Relaxed structures from a DFT study of Cu on Y's site in YAl3N4 (Cm)

They can include metastable forms and reference structures, such as a clean host or a free molecule. Learned potentials proposed many of the starting structures, and made any amorphous part.

A periodic cell (Al54CuN72Y17, atomic moments summing to 1.7 μB), relaxed in r2SCAN:
144
Lattice="-6.4205 -3.2708 -10.0826 -5.9223 -11.4476 0.0128 -11.8446 6.5415 0.0256" pbc="T T T"
N -12.199 -13.348 -8.77
N -12.184 -9.921 -8.768
N -18.118 -1.529 -8.764
N -18.13 1.9 -8.763
N -18.089 -8.163 -8.724
N -12.188 -6.583 -8.744
N -18.122 -4.874 -8.739
N -12.207 -3.285 -8.745
N -12.198 -0.003 -8.737
N -15.436 -9.825 -8.608
N -21.292 -8.177 -8.564
N -9.529 -8.192 -8.632
N -15.439 -6.536 -8.61
N -21.389 -4.946 -8.603
N -9.526 -4.901 -8.627
N -15.459 -3.25 -8.617
N -9.524 -1.653 -8.627
N -15.473 0.044 -8.62
Al -10.486 -9.848 -8.005
Al -16.389 -8.179 -7.985
Al -22.325 -6.627 -7.974
Al -10.484 -6.555 -8.001
Al -16.415 -4.895 -7.993
Al -10.505 -3.279 -7.996
Al -16.422 -1.594 -7.998
Al -10.487 -0.008 -7.999
Al -16.413 1.727 -7.994
Al -7.76 -4.826 -7.657
Al -7.756 -1.722 -7.656
Al -13.66 -9.855 -7.648
Al -19.558 -8.17 -7.598
Al -13.672 -6.56 -7.635
Al -19.599 -4.902 -7.62
Al -13.687 -3.273 -7.631
Al -19.594 -1.602 -7.644
Al -13.685 0.01 -7.627
N -13.514 -11.508 -6.688
N -13.538 -8.212 -6.651
N -7.606 -6.49 -6.708
N -19.472 -3.244 -6.65
N -19.454 -6.529 -6.618
N -13.556 -4.922 -6.645
N -7.66 -3.272 -6.58
N -13.568 -1.632 -6.641
N -13.527 1.636 -6.633
N -11.032 -9.829 -6.128
N -16.955 -8.177 -6.111
N -11.04 -6.549 -6.125
N -16.973 -4.894 -6.123
N -11.076 -3.277 -6.133
N -5.107 -1.653 -6.142
N -16.975 -1.618 -6.13
N -11.036 -0.013 -6.124
N -16.97 1.655 -6.128
Al -11.917 -11.469 -5.633
Al -11.923 -8.192 -5.616
Al -17.845 -6.538 -5.596
Al -11.946 -4.92 -5.614
Al -17.858 -3.255 -5.616
Al -6.021 -3.267 -5.6
Al -11.951 -1.636 -5.615
Al -17.853 0.022 -5.623
Al -11.92 1.629 -5.605
Y -9.091 -6.534 -5.063
Y -9.09 -0.009 -5.068
Y -9.097 -9.822 -5.029
Y -15.029 -8.166 -5.019
Y -20.942 -6.533 -4.996
Y -15.053 -4.91 -5.026
Y -9.171 -3.272 -5.008
Y -15.06 -1.651 -5.014
Y -15.039 1.636 -5.034
N -8.974 -8.167 -3.703
N -14.929 -6.528 -3.653
N -8.984 -4.922 -3.682
N -14.935 -3.293 -3.653
N -8.982 -1.619 -3.685
N -14.906 -0.002 -3.684
N -8.979 1.625 -3.706
N -14.886 3.267 -3.679
N -8.928 -11.446 -3.649
N -12.236 -8.18 -3.56
N -18.144 -6.549 -3.564
N -6.313 -6.529 -3.596
N -12.244 -4.913 -3.563
N -18.151 -3.258 -3.574
N -6.298 -3.263 -3.561
N -12.247 -1.65 -3.566
N -6.296 -0.003 -3.584
N -12.229 1.624 -3.572
Al -7.266 -8.166 -2.956
Al -7.276 1.633 -2.958
Al -13.216 -6.535 -2.926
Al -19.046 -4.905 -2.901
Al -7.274 -4.902 -2.946
Al -13.222 -3.287 -2.929
Al -7.275 -1.634 -2.95
Al -13.201 -0.008 -2.941
Al -13.18 3.263 -2.937
Al -10.447 -8.181 -2.58
Al -10.468 -4.921 -2.573
Al -4.517 -3.263 -2.585
Al -10.47 -1.634 -2.578
Al -16.39 0.007 -2.572
Al -4.521 0 -2.596
Al -10.464 1.628 -2.589
Al -16.419 -6.537 -2.547
Al -16.426 -3.278 -2.547
N -10.285 -9.827 -1.59
N -10.344 -6.555 -1.58
N -4.407 -4.897 -1.61
N -10.346 -3.276 -1.594
N -16.28 -1.623 -1.587
N -4.36 -1.616 -1.596
N -10.336 -0.003 -1.599
N -10.349 3.256 -1.602
N -16.413 -4.907 -1.506
N -7.815 -8.176 -1.081
N -13.803 -6.521 -1.062
N -7.837 -4.91 -1.077
N -13.807 -3.292 -1.064
N -7.828 -1.634 -1.079
N -13.762 -0.007 -1.072
N -1.761 0.001 -1.061
N -7.83 1.641 -1.085
N -13.734 3.268 -1.064
Al -8.718 -6.554 -0.561
Al -8.725 -3.274 -0.567
Al -14.66 -1.635 -0.56
Al -2.745 -1.624 -0.559
Al -8.722 0.002 -0.57
Al -14.636 1.641 -0.556
Al -8.735 3.272 -0.574
Al -8.67 -9.825 -0.549
Al -14.731 -4.905 -0.503
Y -5.896 -8.357 0.012
Y -11.862 -6.533 0.019
Y -5.902 -4.974 0.004
Cu -17.762 -4.904 -0.023
Y -11.862 -3.254 0.011
Y -5.889 -1.665 -0.002
Y -11.83 0.063 0.013
Y -5.889 1.63 -0.008
Y -11.813 3.451 0.019

A periodic cell (Al54CuN72Y17, charge +2), relaxed in r2SCAN:
144
Lattice="-6.4205 -3.2708 -10.0826 -5.9223 -11.4476 0.0128 -11.8446 6.5415 0.0256" pbc="T T T"
Y -12.297 -11.879 -9.963
Y -18.216 0.429 -9.94
N -12.181 -10.073 -8.833
N -18.048 -8.147 -8.76
N -12.201 -6.642 -8.782
N -18.116 -4.815 -8.777
N -12.25 -3.294 -8.793
N -18.119 -1.38 -8.819
N -12.202 -0.002 -8.755
N -9.541 -8.212 -8.655
N -6.231 -3.909 -8.664
N -15.432 -9.837 -8.631
N -21.139 -8.169 -8.6
N -15.442 -6.526 -8.643
N -21.386 -4.981 -8.628
N -9.564 -4.897 -8.646
N -15.478 -3.217 -8.641
N -6.218 -2.579 -8.619
N -9.552 -1.672 -8.642
N -15.48 0.091 -8.649
Al -10.493 -9.886 -8.042
Al -16.368 -8.17 -8.012
Al -10.518 -6.593 -8.021
Al -16.416 -4.871 -8.016
Al -10.581 -3.283 -8.017
Al -16.427 -1.56 -8.029
Al -10.505 0.007 -8.011
Al -16.128 1.772 -7.951
Al -22.055 -6.662 -7.939
Al -13.666 -9.899 -7.708
Al -13.687 -6.582 -7.675
Al -13.708 -3.275 -7.653
Al -19.604 -1.563 -7.699
Al -19.444 -8.158 -7.582
Al -19.552 -4.867 -7.63
Al -7.946 -4.763 -7.597
Al -7.928 -1.783 -7.591
Al -13.653 0.01 -7.621
N -13.507 -11.58 -6.772
N -7.593 -6.415 -6.794
N -13.542 -8.262 -6.707
N -13.576 -4.944 -6.677
N -19.468 -3.191 -6.691
N -13.583 -1.628 -6.661
N -19.479 -6.499 -6.628
N -13.565 1.642 -6.621
N -7.752 -3.278 -6.503
N -11.048 -9.854 -6.182
N -11.122 -3.283 -6.169
N -5.116 -1.692 -6.244
N -16.99 -1.591 -6.172
N -16.965 1.696 -6.228
N -16.993 -8.166 -6.133
N -11.034 -6.569 -6.146
N -16.986 -4.876 -6.143
N -11.04 -0.003 -6.133
Al -11.919 -11.485 -5.689
Al -11.937 -8.211 -5.652
Al -17.847 0.04 -5.679
Al -17.855 -6.513 -5.591
Al -11.967 -4.942 -5.643
Al -6.06 -3.269 -5.595
Al -17.864 -3.235 -5.633
Al -11.968 -1.63 -5.628
Al -11.93 1.634 -5.587
Y -9.115 -9.806 -5.072
Y -15.044 -8.161 -5.068
Y -9.071 -6.552 -5.088
Y -9.074 0.021 -5.089
Y -15.063 -4.906 -5.036
Y -15.077 -1.651 -5.036
Y -15.052 1.631 -4.981
Y -15.039 4.89 -5.002
Y -9.285 -3.275 -4.94
N -8.98 -11.438 -3.715
N -8.958 -8.175 -3.706
N -14.942 -6.545 -3.677
N -8.984 -4.962 -3.697
N -14.934 -3.279 -3.665
N -8.995 -1.58 -3.704
N -14.921 -0.032 -3.671
N -6.323 -0.006 -3.651
N -9.02 1.657 -3.72
N -12.245 -8.186 -3.611
N -18.164 -6.528 -3.567
N -6.301 -6.527 -3.637
N -12.243 -4.922 -3.596
N -18.154 -3.267 -3.585
N -6.301 -3.267 -3.603
N -12.244 -1.646 -3.594
N -12.251 1.632 -3.57
N -14.876 3.268 -3.643
Al -13.215 -6.546 -2.965
Al -7.274 -4.917 -2.969
Al -13.205 -3.281 -2.956
Al -7.287 -1.622 -2.977
Al -7.3 1.647 -2.993
Al -7.247 -8.18 -2.949
Al -19.117 -4.898 -2.935
Al -13.204 -0.018 -2.945
Al -13.162 3.274 -2.901
Al -10.467 -8.182 -2.619
Al -16.423 -6.527 -2.563
Al -10.469 -4.949 -2.582
Al -16.419 -3.28 -2.561
Al -4.545 -3.268 -2.593
Al -10.48 -1.613 -2.587
Al -16.401 -0.012 -2.554
Al -4.553 0.006 -2.629
Al -10.494 1.648 -2.583
N -10.333 -9.816 -1.624
N -10.323 -6.58 -1.598
N -4.404 -4.893 -1.621
N -10.339 -3.283 -1.641
N -4.412 -1.622 -1.63
N -10.361 0.006 -1.609
N -16.278 -4.906 -1.52
N -16.348 -1.642 -1.521
N -10.438 3.283 -1.541
N -13.772 -6.541 -1.101
N -7.824 -4.922 -1.101
N -13.765 -3.267 -1.092
N -7.848 -1.631 -1.113
N -13.773 -0.007 -1.078
N -1.911 -0.002 -1.103
N -7.87 1.653 -1.122
N -7.745 -8.212 -1.046
N -13.675 3.298 -1.006
Al -8.727 -9.833 -0.596
Al -8.695 -6.58 -0.579
Al -14.642 -4.899 -0.563
Al -8.723 -3.285 -0.602
Al -14.655 -1.638 -0.586
Al -2.806 -1.616 -0.604
Al -8.742 0.005 -0.597
Al -14.628 1.657 -0.567
Al -8.751 3.287 -0.615
Cu -17.863 -4.924 -0.488
Y -11.841 -6.526 -0.005
Y -5.897 -5.064 -0.018
Y -11.825 -3.219 -0.011
Y -5.927 -1.7 -0.025
Y -11.838 0.153 -0.004
Y -5.937 1.634 -0.041

A periodic cell (Al54CuN72Y17, charge +4), relaxed in r2SCAN:
144
Lattice="-6.4205 -3.2708 -10.0826 -5.9223 -11.4476 0.0128 -11.8446 6.5415 0.0256" pbc="T T T"
Y -12.357 -4.959 -10.065
Y -12.349 -11.751 -10.01
Y -18.244 -3.099 -10.046
Y -18.186 0.453 -9.862
N -17.428 3.22 -8.935
N -12.154 -10.012 -8.794
N -21.896 -8.209 -8.78
N -17.981 -8.144 -8.791
N -12.203 -6.644 -8.759
N -12.227 -3.269 -8.766
N -18.089 -1.363 -8.772
N -12.142 0.001 -8.763
N -18.082 -4.807 -8.748
N -12.004 -13.584 -8.596
N -15.38 -9.839 -8.616
N -9.517 -8.189 -8.612
N -15.405 -6.518 -8.615
N -21.318 -4.907 -8.572
N -9.591 -4.905 -8.628
N -15.456 -3.224 -8.62
N -9.503 -1.66 -8.621
N -15.38 0.021 -8.634
Al -16.26 -8.18 -8.131
Al -10.476 -9.829 -8.001
Al -10.539 -6.618 -7.989
Al -16.388 -4.867 -7.991
Al -10.565 -3.244 -7.996
Al -16.395 -1.574 -7.996
Al -10.458 0.009 -8.013
Al -22.11 -6.446 -7.828
Al -13.622 -9.89 -7.656
Al -19.582 -1.569 -7.661
Al -15.666 1.64 -7.672
Al -13.661 -6.57 -7.632
Al -19.526 -4.828 -7.612
Al -13.691 -3.278 -7.636
Al -7.835 -1.775 -7.63
Al -13.579 -0.077 -7.643
Al -8.116 -4.865 -7.483
Al -18.834 -8.132 -7.218
N -13.794 1.682 -6.797
N -13.483 -11.587 -6.735
N -7.579 -6.436 -6.735
N -13.538 -4.924 -6.66
N -19.439 -3.182 -6.652
N -13.575 -8.247 -6.647
N -19.442 -6.472 -6.61
N -7.612 -3.336 -6.633
N -13.529 -1.648 -6.622
N -16.849 1.658 -6.169
N -11.059 -9.832 -6.141
N -17.203 -8.202 -6.149
N -11.041 -6.571 -6.117
N -16.943 -4.859 -6.095
N -11.036 -3.279 -6.123
N -5.058 -1.651 -6.121
N -16.955 -1.584 -6.138
N -11.06 0.006 -6.11
Al -11.911 -11.47 -5.616
Al -11.958 -8.202 -5.596
Al -11.932 -4.927 -5.615
Al -5.964 -3.295 -5.619
Al -17.843 -3.207 -5.601
Al -11.934 -1.663 -5.573
Al -17.804 0.049 -5.633
Al -17.862 -6.396 -5.483
Al -11.895 1.546 -5.446
Y -9.111 -9.805 -5.054
Y -15.163 -8.156 -5.104
Y -9.06 0.007 -5.076
Y -9.092 -6.567 -5.039
Y -15.002 -4.895 -5.007
Y -9.133 -3.257 -4.979
Y -15.045 -1.649 -5.012
Y -14.983 4.888 -4.944
Y -14.989 1.639 -4.847
N -8.996 -11.425 -3.674
N -8.995 -8.181 -3.681
N -14.984 -6.577 -3.686
N -9.014 -4.931 -3.693
N -9.007 -1.589 -3.692
N -9.066 1.683 -3.744
N -12.265 -8.182 -3.573
N -6.319 -6.519 -3.614
N -12.287 -4.922 -3.578
N -14.954 -3.277 -3.628
N -6.321 -3.268 -3.61
N -18.185 -3.241 -3.576
N -12.26 -1.655 -3.559
N -14.922 -0.057 -3.614
N -6.354 0.013 -3.619
N -14.879 3.292 -3.556
N -18.197 -6.52 -3.545
N -12.299 1.619 -3.547
Al -13.245 -6.564 -2.969
Al -7.295 -4.908 -2.959
Al -7.293 -1.614 -2.959
Al -7.334 1.662 -2.994
Al -7.291 -11.406 -2.941
Al -7.282 -8.161 -2.947
Al -13.224 -3.286 -2.925
Al -13.216 -0.056 -2.877
Al -13.174 3.29 -2.824
Al -10.494 -8.181 -2.587
Al -16.463 -6.551 -2.572
Al -10.5 -4.924 -2.575
Al -4.577 -3.254 -2.555
Al -16.473 -3.243 -2.579
Al -10.492 -1.626 -2.576
Al -4.578 0.016 -2.602
Al -16.421 -0.005 -2.528
Al -10.49 1.642 -2.547
N -10.347 -9.814 -1.592
N -10.371 -6.56 -1.58
N -16.398 -4.908 -1.599
N -4.407 -4.886 -1.591
N -10.371 -3.273 -1.608
N -4.428 -1.61 -1.593
N -10.376 0.002 -1.599
N -16.346 -1.631 -1.514
N -10.477 3.28 -1.512
N -7.799 -8.184 -1.063
N -13.846 -6.529 -1.096
N -7.855 -4.909 -1.1
N -7.849 -1.625 -1.101
N -1.908 0.012 -1.078
N -7.901 1.655 -1.135
N -13.826 -3.292 -1.047
N -13.765 -0.008 -1.026
N -13.65 3.307 -0.941
Al -14.755 -4.908 -0.695
Al -8.742 -9.81 -0.577
Al -8.727 -6.561 -0.595
Al -8.735 -3.268 -0.605
Al -2.809 -1.621 -0.586
Al -8.75 0 -0.589
Al -8.771 3.269 -0.598
Cu -17.911 -4.935 -0.46
Al -2.785 -4.876 -0.548
Al -14.673 -1.622 -0.547
Y -11.903 -6.523 -0.004
Y -5.929 -5.036 -0.011
Y -11.869 -3.198 0.007
Y -5.963 1.632 -0.044

A periodic cell (Al54CuN72Y17, charge -1, atomic moments summing to 0.8 μB), relaxed in r2SCAN:
144
Lattice="-6.4205 -3.2708 -10.0826 -5.9223 -11.4476 0.0128 -11.8446 6.5415 0.0256" pbc="T T T"
Y -12.328 -8.252 -10.069
Y -18.281 -6.524 -10.054
Cu -6.52 -3.268 -10.064
Y -18.256 -3.199 -10.055
Y -18.281 -9.8 -10.047
N -12.186 -9.929 -8.764
N -18.117 -1.516 -8.755
N -12.179 -13.311 -8.748
N -18.082 -8.16 -8.706
N -12.192 -6.587 -8.736
N -18.113 -4.866 -8.728
N -12.207 -3.283 -8.731
N -12.193 0.001 -8.72
N -18.11 1.867 -8.737
N -15.436 -9.824 -8.597
N -9.531 -8.19 -8.622
N -15.438 -6.535 -8.596
N -21.371 -4.939 -8.588
N -9.536 -4.904 -8.614
N -15.457 -3.247 -8.602
N -9.532 -1.651 -8.614
N -15.454 0.042 -8.601
N -21.278 -8.174 -8.542
Al -10.488 -9.854 -8.002
Al -16.387 -8.178 -7.966
Al -22.33 -6.625 -7.973
Al -10.485 -6.552 -7.995
Al -16.413 -4.89 -7.976
Al -10.5 -3.278 -7.988
Al -16.422 -1.583 -7.987
Al -10.481 -0.012 -7.986
Al -16.417 1.729 -7.989
Al -7.746 -4.827 -7.661
Al -7.741 -1.719 -7.661
Al -13.658 -9.861 -7.638
Al -19.557 -8.167 -7.584
Al -13.671 -6.56 -7.623
Al -19.593 -4.897 -7.61
Al -13.685 -3.27 -7.617
Al -19.591 -1.595 -7.632
Al -13.681 0.013 -7.612
N -13.525 -11.504 -6.67
N -7.615 -6.491 -6.686
N -13.541 -8.212 -6.646
N -19.441 -6.523 -6.608
N -13.556 -4.92 -6.634
N -7.66 -3.272 -6.577
N -19.465 -3.24 -6.643
N -13.563 -1.631 -6.624
N -13.517 1.639 -6.615
N -11.041 -9.827 -6.124
N -16.949 -8.174 -6.091
N -11.047 -6.548 -6.117
N -16.969 -4.888 -6.107
N -11.074 -3.276 -6.119
N -5.109 -1.652 -6.124
N -16.978 -1.614 -6.118
N -11.034 -0.012 -6.108
N -16.967 1.653 -6.105
Al -11.923 -11.472 -5.623
Al -11.929 -8.192 -5.61
Al -17.843 -6.531 -5.57
Al -11.947 -4.916 -5.601
Al -17.861 -3.252 -5.593
Al -6.022 -3.268 -5.598
Al -11.948 -1.635 -5.598
Al -17.858 0.026 -5.611
Al -11.915 1.632 -5.587
Y -9.101 -6.532 -5.053
Y -9.104 -9.813 -5.033
Y -15.024 -8.168 -5.002
Y -20.942 -6.538 -4.998
Y -15.051 -4.906 -5.008
Y -9.163 -3.27 -5.002
Y -15.064 -1.647 -5.002
Y -9.088 -0.008 -5.049
Y -15.036 1.637 -5.025
N -8.957 -11.442 -3.673
N -8.986 -8.165 -3.695
N -8.992 -4.918 -3.67
N -8.986 -1.624 -3.669
N -14.907 0 -3.672
N -8.981 1.626 -3.688
N -14.897 3.266 -3.669
N -12.246 -8.176 -3.56
N -14.928 -6.528 -3.645
N -6.319 -6.531 -3.582
N -12.246 -4.91 -3.553
N -18.163 -3.259 -3.558
N -14.931 -3.284 -3.646
N -6.313 -3.268 -3.554
N -12.245 -1.644 -3.552
N -6.312 -0.003 -3.579
N -12.232 1.63 -3.556
N -18.157 -6.542 -3.548
Al -7.277 -8.173 -2.945
Al -13.221 -6.534 -2.911
Al -19.088 -4.902 -2.863
Al -7.28 -4.904 -2.937
Al -13.224 -3.281 -2.912
Al -7.275 -1.635 -2.937
Al -13.203 -0.002 -2.928
Al -7.275 1.632 -2.944
Al -13.191 3.273 -2.924
Al -10.461 -8.179 -2.574
Al -10.474 -4.917 -2.562
Al -4.532 -3.266 -2.58
Al -10.473 -1.632 -2.563
Al -16.393 0 -2.559
Al -4.528 0.001 -2.592
Al -10.465 1.638 -2.572
Al -16.415 -6.505 -2.516
Al -16.419 -3.304 -2.517
N -10.326 -9.817 -1.592
N -10.353 -6.551 -1.573
N -4.417 -4.901 -1.602
N -10.35 -3.274 -1.579
N -16.272 -1.626 -1.578
N -4.401 -1.625 -1.6
N -10.34 0 -1.583
N -10.343 3.263 -1.592
N -16.373 -4.904 -1.492
N -7.839 -8.182 -1.077
N -7.844 -4.911 -1.067
N -7.837 -1.635 -1.065
N -13.763 0 -1.061
N -1.861 0.001 -1.069
N -7.835 1.639 -1.073
N -13.757 3.276 -1.057
N -13.791 -6.527 -1.048
N -13.793 -3.282 -1.05
Al -8.691 -9.852 -0.561
Al -8.725 -6.56 -0.555
Al -8.729 -3.275 -0.553
Al -2.767 -1.595 -0.571
Al -8.726 0.004 -0.557
Al -14.643 1.648 -0.55
Al -8.736 3.277 -0.56
Al -14.751 -4.903 -0.501
Al -14.659 -1.634 -0.548
Y -5.908 -8.37 0.008
Y -5.897 -1.663 0.011
Y -5.898 1.635 0.009
Y -11.827 3.467 0.019

A periodic cell (Al54CuN72Y17, charge +1, atomic moments summing to 2.5 μB), relaxed in r2SCAN:
144
Lattice="-6.4205 -3.2708 -10.0826 -5.9223 -11.4476 0.0128 -11.8446 6.5415 0.0256" pbc="T T T"
Cu -12.342 -14.714 -10.066
Y -12.322 -11.595 -10.063
Y -18.239 0.149 -10.055
N -12.188 -13.347 -8.781
N -12.186 -9.904 -8.763
N -18.118 -1.543 -8.758
N -18.117 1.904 -8.775
N -18.089 -8.161 -8.718
N -12.193 -6.576 -8.741
N -18.122 -4.875 -8.728
N -12.21 -3.282 -8.743
N -12.2 -0.002 -8.736
N -15.439 -9.819 -8.611
N -21.284 -8.174 -8.559
N -9.53 -8.19 -8.631
N -15.44 -6.534 -8.611
N -21.389 -4.939 -8.6
N -9.529 -4.904 -8.632
N -15.458 -3.252 -8.618
N -9.528 -1.645 -8.633
N -15.471 0.038 -8.619
Al -10.486 -9.837 -8
Al -16.389 -8.173 -7.98
Al -22.281 -6.609 -7.977
Al -10.493 -6.559 -7.998
Al -16.412 -4.895 -7.987
Al -10.513 -3.276 -7.996
Al -16.416 -1.607 -7.994
Al -10.494 0.002 -7.997
Al -16.366 1.71 -8
Al -13.67 -9.84 -7.651
Al -7.791 -4.843 -7.67
Al -7.789 -1.701 -7.669
Al -19.546 -8.168 -7.583
Al -13.677 -6.554 -7.631
Al -19.594 -4.898 -7.608
Al -13.69 -3.273 -7.628
Al -19.601 -1.611 -7.643
Al -13.678 0.005 -7.618
N -13.518 -11.506 -6.703
N -7.607 -6.488 -6.721
N -13.546 -8.207 -6.645
N -19.462 -6.526 -6.602
N -13.558 -4.918 -6.637
N -7.639 -3.271 -6.633
N -19.477 -3.241 -6.635
N -13.569 -1.635 -6.635
N -13.534 1.635 -6.626
N -5.11 -1.646 -6.17
N -16.973 1.653 -6.16
N -11.034 -9.825 -6.127
N -16.958 -8.175 -6.104
N -11.041 -6.548 -6.123
N -16.97 -4.893 -6.114
N -11.063 -3.276 -6.129
N -16.971 -1.618 -6.127
N -11.039 -0.01 -6.123
Al -11.922 -11.461 -5.643
Al -11.929 -8.188 -5.613
Al -17.845 -6.534 -5.589
Al -11.944 -4.916 -5.609
Al -17.856 -3.255 -5.611
Al -6.013 -3.265 -5.625
Al -11.948 -1.637 -5.61
Al -17.853 0.018 -5.632
Al -11.923 1.63 -5.599
Y -9.091 -6.536 -5.065
Y -9.093 0.001 -5.071
Y -9.104 -9.828 -5.015
Y -15.034 -8.151 -5.009
Y -20.953 -6.524 -4.985
Y -15.051 -4.908 -5.013
Y -9.145 -3.268 -5.028
Y -15.056 -1.66 -5.004
Y -15.047 1.633 -5.033
N -8.975 -8.167 -3.701
N -8.988 -4.913 -3.696
N -8.986 -1.62 -3.7
N -14.91 -0.004 -3.684
N -8.983 1.633 -3.706
N -14.888 3.269 -3.683
N -8.919 -11.447 -3.621
N -12.242 -8.175 -3.559
N -14.942 -6.517 -3.624
N -6.313 -6.526 -3.606
N -12.252 -4.91 -3.56
N -18.148 -3.256 -3.558
N -14.948 -3.299 -3.623
N -6.298 -3.26 -3.587
N -12.255 -1.65 -3.567
N -6.295 -0.001 -3.593
N -12.232 1.626 -3.568
N -18.14 -6.546 -3.547
Al -7.268 -8.161 -2.955
Al -7.277 -4.899 -2.956
Al -7.278 -1.631 -2.959
Al -7.279 1.637 -2.959
Al -13.215 -6.531 -2.916
Al -19.033 -4.904 -2.9
Al -13.22 -3.286 -2.918
Al -13.202 -0.007 -2.94
Al -13.183 3.26 -2.936
Al -10.454 -8.173 -2.58
Al -10.469 -4.914 -2.58
Al -4.521 -3.262 -2.591
Al -10.472 -1.636 -2.586
Al -16.393 0.013 -2.573
Al -4.528 0.003 -2.589
Al -10.467 1.623 -2.588
Al -16.43 -6.551 -2.529
Al -16.438 -3.259 -2.53
N -10.289 -9.822 -1.587
N -10.344 -6.548 -1.586
N -4.41 -4.893 -1.613
N -10.347 -3.274 -1.599
N -16.288 -1.612 -1.572
N -4.366 -1.617 -1.595
N -10.338 -0.007 -1.603
N -10.357 3.249 -1.587
N -16.416 -4.904 -1.448
N -7.813 -8.168 -1.078
N -13.803 -6.52 -1.051
N -7.836 -4.904 -1.087
N -13.805 -3.289 -1.051
N -7.829 -1.634 -1.09
N -13.762 -0.006 -1.07
N -7.834 1.641 -1.088
N -13.733 3.266 -1.061
N -1.763 0.003 -1.04
Al -8.721 -6.541 -0.566
Al -8.727 -3.27 -0.573
Al -14.657 -1.629 -0.554
Al -2.759 -1.638 -0.556
Al -8.724 -0.001 -0.575
Al -14.64 1.637 -0.556
Al -8.733 3.268 -0.57
Al -8.682 -9.806 -0.547
Al -14.704 -4.903 -0.478
Y -11.854 -6.53 0.022
Y -5.907 -4.96 0.001
Y -11.851 -3.253 0.016
Y -5.9 -1.66 -0.002
Y -11.827 0.05 0.012
Y -5.898 1.632 -0.006

A periodic cell (Al54CuN72Y17, charge +3, atomic moments summing to 0.8 μB), relaxed in r2SCAN:
144
Lattice="-6.4205 -3.2708 -10.0826 -5.9223 -11.4476 0.0128 -11.8446 6.5415 0.0256" pbc="T T T"
Y -12.359 -4.958 -10.061
Y -12.343 -11.767 -10.04
Y -18.242 -3.084 -10.039
Y -18.174 0.506 -9.875
N -17.497 3.097 -8.904
N -12.152 -10.022 -8.797
N -21.911 -8.248 -8.786
N -17.976 -8.14 -8.789
N -12.194 -6.647 -8.756
N -18.086 -4.805 -8.75
N -12.22 -3.27 -8.762
N -18.086 -1.334 -8.78
N -12.14 0.007 -8.759
N -12.072 -13.59 -8.683
N -15.379 -9.837 -8.613
N -9.514 -8.194 -8.613
N -15.4 -6.518 -8.612
N -21.337 -4.942 -8.57
N -9.578 -4.906 -8.618
N -15.456 -3.222 -8.618
N -9.504 -1.658 -8.614
N -15.371 0.022 -8.623
Al -16.258 -8.18 -8.125
Al -10.477 -9.851 -8.004
Al -10.527 -6.616 -7.99
Al -16.392 -4.865 -7.989
Al -10.552 -3.241 -7.994
Al -16.399 -1.561 -7.998
Al -10.452 0.002 -8.013
Al -22.222 -6.498 -7.881
Al -13.614 -9.9 -7.659
Al -7.789 -1.784 -7.652
Al -19.573 -1.562 -7.667
Al -15.686 1.654 -7.672
Al -13.654 -6.572 -7.631
Al -19.541 -4.846 -7.62
Al -13.685 -3.275 -7.633
Al -13.58 -0.067 -7.641
Al -8.086 -4.856 -7.485
Al -18.827 -8.13 -7.213
N -13.775 1.681 -6.781
N -13.483 -11.586 -6.728
N -13.565 -8.25 -6.651
N -7.577 -6.436 -6.727
N -13.531 -4.925 -6.662
N -19.439 -3.187 -6.668
N -19.408 -6.469 -6.599
N -7.616 -3.334 -6.612
N -13.523 -1.644 -6.623
N -11.052 -9.834 -6.139
N -17.188 -8.207 -6.147
N -11.039 -6.571 -6.119
N -16.93 -4.854 -6.095
N -11.035 -3.278 -6.12
N -5.068 -1.661 -6.123
N -16.963 -1.587 -6.141
N -11.05 0.002 -6.106
N -16.839 1.649 -6.139
Al -11.904 -11.479 -5.618
Al -11.951 -8.206 -5.597
Al -11.927 -4.926 -5.613
Al -5.964 -3.298 -5.617
Al -17.846 -3.211 -5.604
Al -11.931 -1.662 -5.572
Al -17.802 0.051 -5.627
Al -17.849 -6.394 -5.478
Al -11.891 1.543 -5.448
Y -9.104 -9.805 -5.061
Y -15.149 -8.165 -5.105
Y -9.052 0.008 -5.072
Y -9.09 -6.556 -5.041
Y -14.994 -4.89 -5.006
Y -9.134 -3.26 -4.973
Y -15.048 -1.631 -5.025
Y -14.986 4.895 -4.977
Y -14.975 1.648 -4.841
N -8.996 -11.429 -3.691
N -8.997 -8.179 -3.686
N -14.968 -6.584 -3.699
N -9.012 -4.931 -3.688
N -14.935 -3.252 -3.657
N -9.002 -1.589 -3.685
N -9.059 1.679 -3.737
N -12.259 -8.181 -3.575
N -6.318 -6.517 -3.61
N -12.281 -4.923 -3.578
N -6.32 -3.267 -3.599
N -18.188 -3.24 -3.586
N -12.247 -1.652 -3.556
N -14.91 -0.049 -3.614
N -6.353 0.012 -3.616
N -14.874 3.313 -3.558
N -18.186 -6.519 -3.546
N -12.29 1.622 -3.545
Al -7.281 -8.162 -2.951
Al -13.244 -6.565 -2.962
Al -7.292 -4.905 -2.956
Al -7.287 -1.614 -2.952
Al -7.326 1.662 -2.99
Al -7.294 -11.41 -2.926
Al -13.224 -3.282 -2.928
Al -13.209 -0.055 -2.874
Al -13.168 3.301 -2.824
Al -10.491 -8.181 -2.586
Al -16.445 -6.532 -2.573
Al -10.499 -4.924 -2.572
Al -16.452 -3.245 -2.593
Al -4.574 -3.249 -2.558
Al -10.486 -1.622 -2.571
Al -4.565 0.011 -2.603
Al -16.413 0.001 -2.531
Al -10.486 1.65 -2.54
N -10.352 -9.814 -1.598
N -10.371 -6.558 -1.578
N -16.352 -4.889 -1.649
N -4.399 -4.882 -1.592
N -10.368 -3.273 -1.603
N -4.436 -1.614 -1.59
N -10.375 0.006 -1.593
N -16.328 -1.625 -1.536
N -10.463 3.29 -1.513
N -7.813 -8.189 -1.072
N -13.839 -6.525 -1.091
N -7.849 -4.913 -1.093
N -13.817 -3.288 -1.053
N -7.853 -1.627 -1.093
N -1.949 0.009 -1.086
N -7.896 1.656 -1.129
N -13.759 -0.006 -1.022
N -13.648 3.315 -0.942
Al -14.776 -4.9 -0.665
Al -8.744 -9.821 -0.573
Al -8.726 -6.567 -0.591
Cu -17.91 -4.937 -0.561
Al -8.735 -3.273 -0.599
Al -2.811 -1.61 -0.584
Al -8.748 0.003 -0.585
Al -8.763 3.276 -0.594
Al -14.671 -1.628 -0.546
Al -14.62 1.671 -0.523
Y -11.902 -6.52 -0.001
Y -5.918 -5.043 -0.007
Y -11.87 -3.194 0.008
Y -5.957 1.635 -0.038
